Relaxed surfaces of Ir (P63/mmc)

Miller indices refer to the conventional cell with roughly a = 2.7 Å, c = 4.4 Å. A slab's termination, or an adsorbate's site, needn't be the most stable one. Unless it was free, the lattice is the bulk crystal's, which may come from another functional.

A (10-10) slab (Ir14), relaxed in r2SCAN:
14
Lattice="2.7277 0 0 0 4.4273 0 0 0 29.2808" pbc="T T F"
Ir 1.364 3.32 7.316
Ir 0 1.107 7.901
Ir 0 3.32 9.561
Ir 1.364 1.107 10.299
Ir 1.364 3.32 11.878
Ir 0 1.107 12.652
Ir 0 3.32 14.256
Ir 1.364 1.107 15.025
Ir 1.364 3.32 16.629
Ir 0 1.107 17.403
Ir 0 3.32 18.982
Ir 1.364 1.107 19.719
Ir 1.364 3.32 21.38
Ir 0 1.107 21.964

A (10-11) slab (Ir16), relaxed in r2SCAN:
16
Lattice="2.7277 0 0 1.3638 5.018 0 0 0 29.2562" pbc="T T F"
Ir 2.728 2.225 7.26
Ir 1.364 4.479 7.523
Ir 1.364 1.074 9.22
Ir 2.726 3.423 9.617
Ir 1.364 4.996 11.321
Ir 1.363 2.3 11.669
Ir 2.727 3.874 13.413
Ir 2.727 1.178 13.759
Ir 1.364 2.756 15.497
Ir 1.364 0.06 15.843
Ir 2.728 1.633 17.587
Ir 1.364 3.956 17.935
Ir 1.365 0.511 19.64
Ir 2.727 2.86 20.036
Ir 1.364 4.473 21.733
Ir 1.364 1.709 21.996

A (0001) slab (Ir8), relaxed in r2SCAN:
8
Lattice="2.7277 0 0 -1.3638 2.3622 0 0 0 29.8154" pbc="T T F"
Ir 1.364 0.787 7.219
Ir 0 1.575 9.392
Ir 1.364 0.787 11.594
Ir 0 1.575 13.809
Ir 1.364 0.787 16.007
Ir 0 1.575 18.221
Ir 1.364 0.787 20.424
Ir 0 1.575 22.596

A (10-12) slab (Ir20), relaxed in r2SCAN:
20
Lattice="2.7277 0 0 0 6.4747 0 0 0 29.9341" pbc="T T F"
Ir 0 1.186 7.346
Ir 1.364 3.24 8.273
Ir 1.364 5.86 8.712
Ir 0 1.525 9.903
Ir 0 4.195 10.368
Ir 1.364 6.254 11.456
Ir 1.364 2.423 12.031
Ir 0 4.511 13.068
Ir 0 0.695 13.617
Ir 1.364 2.786 14.718
Ir 1.364 5.455 15.216
Ir 0 1.072 16.317
Ir 0 3.731 16.867
Ir 1.364 5.819 17.904
Ir 1.364 1.988 18.478
Ir 0 4.047 19.566
Ir 0 0.242 20.032
Ir 1.364 2.381 21.222
Ir 1.364 5.002 21.661
Ir 0 0.581 22.588

A (20-25) slab (Ir30), relaxed in r2SCAN:
30
Lattice="2.7277 0 0 1.3638 14.7616 0 0 0 25.5375" pbc="T T F"
Ir 2.728 0.807 7.397
Ir 2.728 7.233 8.058
Ir 1.364 2.767 8.496
Ir 2.728 13.674 8.642
Ir 1.364 5.303 9.226
Ir 1.364 9.174 9.196
Ir 1.364 11.728 9.844
Ir 2.728 0.842 9.972
Ir 2.728 7.298 10.649
Ir 2.728 3.452 10.672
Ir 2.728 13.66 11.305
Ir 2.728 9.876 11.392
Ir 1.364 5.389 11.977
Ir 1.364 1.489 12.162
Ir 1.364 11.779 12.656
Ir 1.364 7.935 12.882
Ir 2.728 3.464 13.375
Ir 1.364 14.325 13.56
Ir 2.728 9.838 14.146
Ir 2.728 6.054 14.232
Ir 1.364 1.501 14.865
Ir 2.728 12.416 14.888
Ir 1.364 4.11 15.565
Ir 1.364 7.986 15.694
Ir 1.364 10.54 16.341
Ir 1.364 14.41 16.312
Ir 2.728 6.04 16.895
Ir 2.728 2.185 17.042
Ir 2.728 12.481 17.479
Ir 1.364 4.145 18.141

A (30-32) slab (Ir30), relaxed in r2SCAN:
30
Lattice="2.7277 0 0 0 14.097 0 0 0 24.7062" pbc="T T F"
Ir 0 2.593 7.306
Ir 1.364 4.863 7.308
Ir 1.364 11.782 7.993
Ir 0 14.035 7.955
Ir 0 6.824 8.546
Ir 1.364 9.101 8.647
Ir 1.364 1.788 9.412
Ir 0 4.177 9.445
Ir 0 10.931 10.1
Ir 1.364 13.319 10.169
Ir 1.364 6.005 10.828
Ir 0 8.341 10.841
Ir 1.364 3.355 11.648
Ir 0 1.003 11.661
Ir 1.364 10.164 12.342
Ir 0 12.488 12.364
Ir 1.364 7.552 13.045
Ir 0 5.201 13.058
Ir 1.364 0.214 13.865
Ir 0 2.55 13.879
Ir 0 9.333 14.537
Ir 1.364 11.721 14.606
Ir 1.364 4.379 15.262
Ir 0 6.767 15.295
Ir 0 13.551 16.06
Ir 1.364 1.731 16.16
Ir 0 10.87 16.713
Ir 1.364 8.617 16.752
Ir 0 3.692 17.398
Ir 1.364 5.962 17.4

A (30-31) slab (Ir30), relaxed in r2SCAN:
30
Lattice="2.7277 0 0 1.3638 13.4902 0 0 0 25.5611" pbc="T T F"
Ir 1.364 0.894 7.34
Ir 1.364 12.153 7.68
Ir 1.364 5.266 8.064
Ir 2.728 3.003 8.266
Ir 1.365 9.639 8.741
Ir 2.728 7.372 8.995
Ir 2.728 0.542 9.563
Ir 2.728 11.668 9.892
Ir 2.728 4.903 10.289
Ir 1.365 2.582 10.636
Ir 2.729 9.264 11.034
Ir 1.364 6.967 11.369
Ir 1.364 0.123 11.864
Ir 1.364 11.307 12.233
Ir 1.363 4.483 12.58
Ir 2.728 2.166 12.981
Ir 1.363 8.833 13.328
Ir 2.727 6.527 13.697
Ir 1.364 13.173 14.192
Ir 2.727 10.875 14.527
Ir 2.727 4.067 14.925
Ir 1.363 1.747 15.272
Ir 2.728 8.472 15.669
Ir 1.364 6.107 15.998
Ir 2.727 12.768 16.566
Ir 1.363 10.501 16.82
Ir 1.363 3.647 17.295
Ir 2.727 1.383 17.497
Ir 1.364 7.987 17.881
Ir 2.727 5.755 18.221

A (30-32) slab (Ir60), relaxed in r2SCAN:
60
Lattice="2.7277 0 0 0 28.194 0 0 0 25.4481" pbc="T T F"
Ir 0 2.569 7.275
Ir 1.364 4.84 7.286
Ir 0 28.098 7.94
Ir 1.364 11.755 8.026
Ir 1.364 25.846 8.008
Ir 0 14.017 8.059
Ir 0 6.804 8.542
Ir 1.364 9.069 8.658
Ir 0 20.926 8.737
Ir 1.364 23.187 8.684
Ir 1.364 15.972 9.326
Ir 1.364 1.765 9.375
Ir 0 4.171 9.417
Ir 0 18.232 9.421
Ir 0 10.91 10.115
Ir 0 25.034 10.133
Ir 1.364 13.33 10.182
Ir 1.364 27.396 10.174
Ir 1.364 5.999 10.825
Ir 1.364 20.069 10.844
Ir 0 8.331 10.853
Ir 0 22.46 10.898
Ir 0 1.021 11.61
Ir 1.364 3.366 11.598
Ir 0 15.119 11.619
Ir 1.364 17.466 11.636
Ir 1.364 10.155 12.354
Ir 0 12.478 12.362
Ir 1.364 24.24 12.386
Ir 0 26.59 12.394
Ir 0 5.196 13.055
Ir 1.364 7.546 13.062
Ir 0 19.308 13.086
Ir 1.364 21.631 13.094
Ir 0 2.572 13.838
Ir 1.364 14.32 13.812
Ir 0 16.667 13.83
Ir 1.364 0.226 13.851
Ir 0 9.326 14.55
Ir 1.364 11.717 14.604
Ir 0 23.455 14.595
Ir 1.364 25.788 14.623
Ir 1.364 4.391 15.274
Ir 0 6.753 15.315
Ir 1.364 18.456 15.266
Ir 0 20.876 15.333
Ir 0 13.554 16.027
Ir 0 27.616 16.031
Ir 1.364 1.828 16.073
Ir 1.364 15.814 16.122
Ir 0 10.86 16.711
Ir 1.364 8.599 16.764
Ir 1.364 22.718 16.79
Ir 0 24.982 16.907
Ir 1.364 5.94 17.44
Ir 0 17.77 17.389
Ir 1.364 20.032 17.422
Ir 0 3.689 17.508
Ir 0 1.023 18.173
Ir 1.364 26.946 18.162

A (20-23) slab (Ir30), relaxed in r2SCAN:
30
Lattice="2.7277 0 0 1.3638 11.3412 0 0 0 27.9984" pbc="T T F"
Ir 2.728 1.697 7.328
Ir 1.364 3.858 8.004
Ir 1.364 6.59 8.207
Ir 2.728 8.763 8.825
Ir 1.364 0.103 8.947
Ir 2.728 2.38 9.813
Ir 2.728 5.103 9.943
Ir 1.364 7.329 10.732
Ir 1.364 10.025 10.785
Ir 1.364 0.883 11.608
Ir 1.364 3.596 11.783
Ir 2.728 5.827 12.551
Ir 2.728 8.532 12.692
Ir 1.364 10.735 13.442
Ir 2.728 2.105 13.609
Ir 1.364 4.341 14.389
Ir 1.364 7.052 14.557
Ir 2.728 9.255 15.307
Ir 1.364 0.619 15.448
Ir 2.728 2.849 16.215
Ir 2.728 5.562 16.391
Ir 1.364 7.762 17.214
Ir 1.364 10.457 17.266
Ir 1.364 1.342 18.055
Ir 1.364 4.065 18.186
Ir 2.728 6.343 19.051
Ir 2.728 9.024 19.173
Ir 1.364 11.197 19.791
Ir 2.728 2.588 19.995
Ir 1.364 4.748 20.671

A (20-21) slab (Ir28), relaxed in r2SCAN:
28
Lattice="2.7277 0 0 1.3638 9.1642 0 0 0 29.3459" pbc="T T F"
Ir 1.364 0.776 7.312
Ir 1.364 7.689 7.474
Ir 1.364 5.078 8.338
Ir 2.728 2.825 8.419
Ir 2.728 0.284 9.489
Ir 2.728 7.034 9.63
Ir 2.728 4.538 10.594
Ir 1.364 2.21 10.76
Ir 2.728 8.816 11.725
Ir 1.364 6.495 11.915
Ir 1.364 3.953 12.852
Ir 2.728 1.598 13.028
Ir 1.364 8.201 14.019
Ir 2.728 5.867 14.212
Ir 2.728 3.313 15.134
Ir 1.364 0.978 15.327
Ir 2.728 7.581 16.318
Ir 1.364 5.227 16.494
Ir 1.364 2.685 17.431
Ir 2.728 0.364 17.62
Ir 1.364 6.97 18.586
Ir 2.728 4.641 18.752
Ir 2.728 2.145 19.716
Ir 2.728 8.895 19.856
Ir 2.728 6.355 20.926
Ir 1.364 4.101 21.008
Ir 1.364 1.49 21.872
Ir 1.364 8.403 22.034

A (10-15) slab (Ir30), relaxed in r2SCAN:
30
Lattice="2.7277 0 0 1.3638 12.6137 0 0 0 27.7241" pbc="T T F"
Ir 1.364 12.301 7.419
Ir 2.728 10.142 8.125
Ir 1.363 7.967 8.882
Ir 1.364 1.27 9.019
Ir 2.728 5.734 9.639
Ir 1.364 11.675 9.918
Ir 1.363 3.538 10.315
Ir 2.728 9.434 10.678
Ir 2.727 1.354 11.316
Ir 1.364 7.182 11.426
Ir 2.727 4.951 12.222
Ir 2.727 11.687 12.191
Ir 1.364 9.425 12.974
Ir 1.364 2.791 13.112
Ir 2.728 7.177 13.763
Ir 2.728 0.592 13.961
Ir 1.364 4.978 14.613
Ir 2.728 10.958 14.75
Ir 2.728 2.819 15.502
Ir 1.364 8.696 15.533
Ir 1.364 0.587 16.298
Ir 2.728 6.416 16.408
Ir 1.364 10.95 17.046
Ir 1.365 4.232 17.409
Ir 2.728 8.708 17.806
Ir 2.728 2.035 18.085
Ir 1.364 6.499 18.705
Ir 2.728 12.416 18.842
Ir 1.364 10.241 19.599
Ir 2.728 8.083 20.305

A (21-33) slab (Ir30), relaxed in r2SCAN:
30
Lattice="5.2001 0 0 -0.7154 7.1812 0 0 0 25.1421" pbc="T T F"
Ir 1.435 6.907 7.333
Ir 4.052 6.159 7.464
Ir 1.465 2.195 8.04
Ir 4.007 1.431 8.087
Ir 0.727 4.686 8.588
Ir 3.333 3.943 8.676
Ir 0.683 0.091 9.514
Ir 2.544 6.458 9.615
Ir -0.051 2.64 10.205
Ir 2.576 1.83 10.385
Ir 4.455 5.114 10.94
Ir 1.869 4.322 11.082
Ir 4.434 0.452 11.761
Ir 1.118 6.827 11.9
Ir 3.74 2.977 12.51
Ir 1.129 2.17 12.632
Ir 3.036 5.502 13.242
Ir 0.436 4.696 13.381
Ir 3 0.826 14.06
Ir 0.415 0.033 14.202
Ir 2.293 3.318 14.757
Ir 4.92 2.507 14.938
Ir 1.61 5.871 15.527
Ir 4.186 5.056 15.628
Ir 1.537 1.205 16.466
Ir 4.143 0.461 16.554
Ir 3.404 2.952 17.102
Ir 0.863 3.717 17.055
Ir 0.102 6.169 17.678
Ir 2.719 5.422 17.809
